Relaxed structures from a DFT study of atomic F adsorbed on hydroxylated α-Al2O3(0001), with 5.1 terminal OH and 5.1 bridging OH per nm²

They can include metastable forms and reference structures, such as a clean host or a free molecule. Learned potentials proposed many of the starting structures, and made any amorphous part.

A slab (Al56FH28O98, net moment 1 μB), relaxed in r2SCAN+rVV10 with the first 56 atoms held:
183
Lattice="12.5758 0 0 -6.2879 10.891 0 0 0 29" pbc="T T F"
H 12.078 0.426 5.001
H 7.579 1.984 5.002
H 3.086 3.545 5.004
H -1.402 5.098 5.001
H 6.686 6.653 5.001
H 2.189 8.203 5
H -2.3 9.76 5
O 7.993 1.371 5.608
O 3.509 2.935 5.607
O -0.982 4.489 5.608
O 7.103 6.043 5.608
O 2.608 7.595 5.608
O -1.886 9.149 5.608
O 6.199 10.703 5.608
H 1.772 1.181 7.071
H 9.855 2.739 7.071
H 5.361 4.297 7.069
H 0.868 5.855 7.068
H -3.622 7.409 7.069
H 4.464 8.963 7.069
H -0.028 10.52 7.068
Al 7.934 1.521 7.303
Al 3.443 3.078 7.303
Al -1.048 4.633 7.303
Al 7.036 6.189 7.303
Al 2.545 7.744 7.303
Al -1.947 9.3 7.302
Al 6.138 10.855 7.303
O 1.209 1.086 7.858
O 9.293 2.642 7.858
O 4.803 4.198 7.859
O 0.311 5.755 7.858
O -4.18 7.31 7.858
O 3.904 8.866 7.857
O -0.588 10.422 7.856
O 10.981 0.625 8.012
O 3.784 1.529 8.037
O 6.489 2.181 8.012
O -0.707 3.085 8.038
O 1.997 3.737 8.011
O 7.378 4.64 8.038
O -2.493 5.293 8.012
O 2.887 6.196 8.038
O 5.591 6.848 8.012
O -1.605 7.752 8.038
O 1.1 8.405 8.012
O 6.479 9.307 8.038
O -3.392 9.96 8.012
O 1.988 10.864 8.038
Al 5.336 1.127 8.858
Al 0.845 2.683 8.858
Al 8.929 4.239 8.858
Al 4.438 5.795 8.858
Al -0.054 7.351 8.858
Al -4.545 8.906 8.858
Al 3.539 10.462 8.858
Al 2.732 0.521 9.21
Al 10.816 2.076 9.203
Al 6.325 3.632 9.207
Al 1.831 5.189 9.203
Al -2.659 6.746 9.208
Al 5.426 8.301 9.206
Al 0.933 9.857 9.204
O 4.303 0.081 10.103
O 6.74 0.55 10.127
O 9.606 0.969 10.135
O -0.189 1.637 10.099
O 2.254 2.105 10.129
O 5.114 2.522 10.14
O 7.898 3.191 10.102
O 10.339 3.66 10.128
O 0.621 4.072 10.137
O 3.404 4.747 10.098
O 5.847 5.217 10.13
O 8.706 5.633 10.137
O -1.091 6.305 10.098
O 1.353 6.768 10.113
O 4.213 7.183 10.132
O 7 7.86 10.1
O -3.133 8.332 10.132
O -0.28 8.746 10.131
O 2.505 9.418 10.091
O 4.951 9.89 10.119
O -4.766 10.3 10.14
Al 2.672 7.783 10.948
Al 12.558 0.006 10.954
Al 8.067 1.556 10.957
Al 3.578 3.118 10.954
Al -0.916 4.672 10.959
Al 7.172 6.229 10.958
Al -1.805 9.343 10.964
Al 5.408 1.022 11.475
Al 0.907 2.592 11.462
Al 8.998 4.146 11.466
Al 4.502 5.704 11.463
Al 0.007 7.248 11.459
Al -4.473 8.807 11.47
Al 3.6 10.367 11.457
O 8.352 0.1 12.258
O 11.209 0.49 12.291
O 1.077 0.961 12.319
O 3.863 1.631 12.282
O 6.721 2.054 12.293
O 9.173 2.519 12.332
O -0.626 3.188 12.288
O 2.233 3.605 12.29
O 4.675 4.074 12.321
O 7.458 4.742 12.281
O -2.262 5.155 12.283
O 0.192 5.612 12.289
O 2.962 6.299 12.281
O 5.832 6.714 12.286
O 8.282 7.181 12.33
O -1.523 7.866 12.279
O 1.317 8.247 12.254
O 3.807 8.719 12.253
O 6.56 9.412 12.28
O -3.158 9.835 12.293
O -0.7 10.287 12.34
Al 2.643 0.524 13.218
Al 10.74 2.079 13.229
Al 6.246 3.637 13.229
Al 1.745 5.204 13.206
Al 5.341 8.3 13.206
Al -2.703 6.738 13.273
Al 0.907 9.824 13.282
Al 3.632 3.038 13.548
Al 2.729 7.732 13.549
Al 8.134 1.472 13.555
Al -0.855 4.619 13.561
Al 7.239 6.146 13.552
Al -1.76 9.26 13.557
Al 6.317 10.805 13.555
O 2.337 9.294 14.334
O 6.953 0.444 14.407
O 9.678 1.049 14.416
O 2.478 1.986 14.408
O 5.176 2.637 14.391
O -1.997 3.539 14.425
O 0.705 4.182 14.381
O 6.074 5.097 14.405
O 8.772 5.732 14.398
O -1.202 6.222 14.448
O 1.565 6.652 14.415
O 4.286 7.297 14.368
O -2.922 8.22 14.414
O -0.238 8.845 14.426
O 5.162 9.76 14.415
O -4.706 10.415 14.388
O -0.333 1.517 14.545
O 7.764 3.074 14.554
O 3.266 4.639 14.563
O 6.857 7.739 14.56
O -2.131 10.858 14.569
Al 3.598 10.286 15.022
Al 5.512 1.089 15.126
Al 1.025 2.626 15.12
Al 9.13 4.193 15.136
Al 4.628 5.757 15.113
Al -4.368 8.864 15.12
H 11.662 1.402 15.313
H 2.704 4.537 15.348
H -1.579 6.141 15.34
H 6.293 7.64 15.344
H 7.248 2.953 15.369
Al 0.304 7.447 15.362
H -2.688 10.75 15.357
F -0.54 6.829 16.712
O 1.381 8.318 16.692
H 2.167 8.951 16.7
O 3.362 10.037 16.737
O 5.429 1.206 16.824
O 0.925 2.706 16.817
O 8.929 4.185 16.828
O 4.572 5.909 16.811
O -4.454 9.001 16.819
H 4.092 9.778 17.301
H 5.917 0.636 17.416
H 1.426 2.141 17.404
H 5.018 5.303 17.402
H -4.036 8.374 17.408
H 9.564 3.844 17.454
H 1.231 7.964 17.572

A slab (Al56H28O98), relaxed in r2SCAN+rVV10 with the first 56 atoms held:
182
Lattice="12.5758 0 0 -6.2879 10.891 0 0 0 29" pbc="T T F"
H 12.078 0.426 5.001
H 7.579 1.984 5.002
H 3.086 3.545 5.004
H -1.402 5.098 5.001
H 6.686 6.653 5.001
H 2.189 8.203 5
H -2.3 9.76 5
O 7.993 1.371 5.608
O 3.509 2.935 5.607
O -0.982 4.489 5.608
O 7.103 6.043 5.608
O 2.608 7.595 5.608
O -1.886 9.149 5.608
O 6.199 10.703 5.608
H 1.772 1.181 7.071
H 9.855 2.739 7.071
H 5.361 4.297 7.069
H 0.868 5.855 7.068
H -3.622 7.409 7.069
H 4.464 8.963 7.069
H -0.028 10.52 7.068
Al 7.934 1.521 7.303
Al 3.443 3.078 7.303
Al -1.048 4.633 7.303
Al 7.036 6.189 7.303
Al 2.545 7.744 7.303
Al -1.947 9.3 7.302
Al 6.138 10.855 7.303
O 1.209 1.086 7.858
O 9.293 2.642 7.858
O 4.803 4.198 7.859
O 0.311 5.755 7.858
O -4.18 7.31 7.858
O 3.904 8.866 7.857
O -0.588 10.422 7.856
O 10.981 0.625 8.012
O 3.784 1.529 8.037
O 6.489 2.181 8.012
O -0.707 3.085 8.038
O 1.997 3.737 8.011
O 7.378 4.64 8.038
O -2.493 5.293 8.012
O 2.887 6.196 8.038
O 5.591 6.848 8.012
O -1.605 7.752 8.038
O 1.1 8.405 8.012
O 6.479 9.307 8.038
O -3.392 9.96 8.012
O 1.988 10.864 8.038
Al 5.336 1.127 8.858
Al 0.845 2.683 8.858
Al 8.929 4.239 8.858
Al 4.438 5.795 8.858
Al -0.054 7.351 8.858
Al -4.545 8.906 8.858
Al 3.539 10.462 8.858
Al 2.732 0.521 9.202
Al 10.815 2.078 9.206
Al 6.328 3.629 9.206
Al 1.834 5.187 9.198
Al -2.656 6.745 9.204
Al 5.423 8.302 9.199
Al 0.934 9.857 9.202
O 4.303 0.08 10.1
O 6.743 0.55 10.129
O 9.608 0.973 10.138
O -0.191 1.641 10.104
O 2.252 2.099 10.126
O 5.118 2.518 10.14
O 7.902 3.194 10.109
O 10.342 3.668 10.146
O 0.625 4.075 10.146
O 3.41 4.739 10.091
O 5.853 5.213 10.13
O -1.09 6.3 10.109
O 1.35 6.761 10.112
O 4.219 7.18 10.123
O 6.996 7.863 10.098
O -3.136 8.33 10.132
O -0.282 8.743 10.13
O 2.505 9.417 10.088
O 4.951 9.893 10.12
O -4.77 10.3 10.145
O 8.712 5.634 10.152
Al 3.579 3.109 10.945
Al 2.676 7.778 10.935
Al 12.551 0.011 10.96
Al 8.071 1.555 10.965
Al -0.906 4.669 10.98
Al 7.166 6.232 10.953
Al -1.806 9.347 10.953
Al 5.419 1.022 11.474
Al 0.905 2.586 11.464
Al 9.004 4.146 11.475
Al 4.51 5.695 11.453
Al 0.012 7.251 11.451
Al -4.487 8.828 11.45
Al 3.6 10.365 11.458
O 2.975 6.289 12.249
O 1.315 8.242 12.248
O 3.813 8.711 12.24
O 8.362 0.106 12.261
O 11.208 0.49 12.298
O 1.075 0.956 12.324
O 3.869 1.62 12.277
O 6.732 2.058 12.295
O -0.624 3.198 12.298
O 2.243 3.588 12.274
O 4.688 4.067 12.32
O 7.468 4.747 12.299
O -2.246 5.181 12.332
O 0.188 5.626 12.337
O 5.833 6.704 12.288
O 8.252 7.196 12.311
O -1.525 7.851 12.283
O 6.552 9.413 12.285
O -3.159 9.825 12.291
O -0.697 10.285 12.334
O 9.184 2.528 12.353
Al 2.642 0.515 13.217
Al 10.748 2.075 13.245
Al 6.254 3.63 13.227
Al 1.783 5.169 13.185
Al -2.77 6.776 13.163
Al 5.338 8.302 13.196
Al 0.923 9.834 13.288
Al 3.652 3.009 13.541
Al 2.754 7.726 13.512
Al -1.748 9.263 13.544
Al 8.151 1.471 13.571
Al -0.82 4.613 13.611
Al 7.23 6.142 13.563
Al 6.304 10.793 13.57
O 2.311 9.241 14.334
O 6.984 0.446 14.421
O 9.688 1.038 14.446
O 2.494 1.965 14.407
O 5.197 2.626 14.39
O -1.979 3.547 14.445
O 0.737 4.157 14.384
O 6.089 5.096 14.445
O 8.816 5.766 14.384
O 1.657 6.587 14.373
O 4.306 7.289 14.354
O -2.897 8.189 14.399
O -0.252 8.883 14.433
O 5.138 9.755 14.436
O -4.704 10.398 14.39
O 3.288 4.597 14.52
O -0.326 1.507 14.552
O 7.787 3.087 14.575
O 6.868 7.742 14.556
O -2.128 10.853 14.557
O -1.016 6.21 14.813
Al 3.54 10.247 15.039
Al 5.531 1.073 15.113
Al 1.044 2.608 15.116
Al 9.145 4.217 15.126
Al 4.604 5.744 15.09
Al 0.347 7.423 15.072
Al -4.346 8.849 15.109
H 11.648 1.389 15.302
H 2.716 4.505 15.298
H 6.26 7.688 15.311
H -2.684 10.762 15.348
H 7.225 2.981 15.359
H -1.784 6.275 15.399
H 1.802 8.714 16.649
O 1.199 7.892 16.704
O 3.089 9.888 16.705
O 5.425 1.178 16.818
O 0.964 2.7 16.822
O 9.057 4.377 16.826
O 4.309 5.881 16.779
O -4.39 8.981 16.811
H 1.818 7.198 16.985
H 5.925 0.603 17.395
H 1.451 2.097 17.382
H 9.509 3.786 17.425
H 4.653 5.261 17.421
H -4.083 8.296 17.403
H 3.639 9.99 17.48
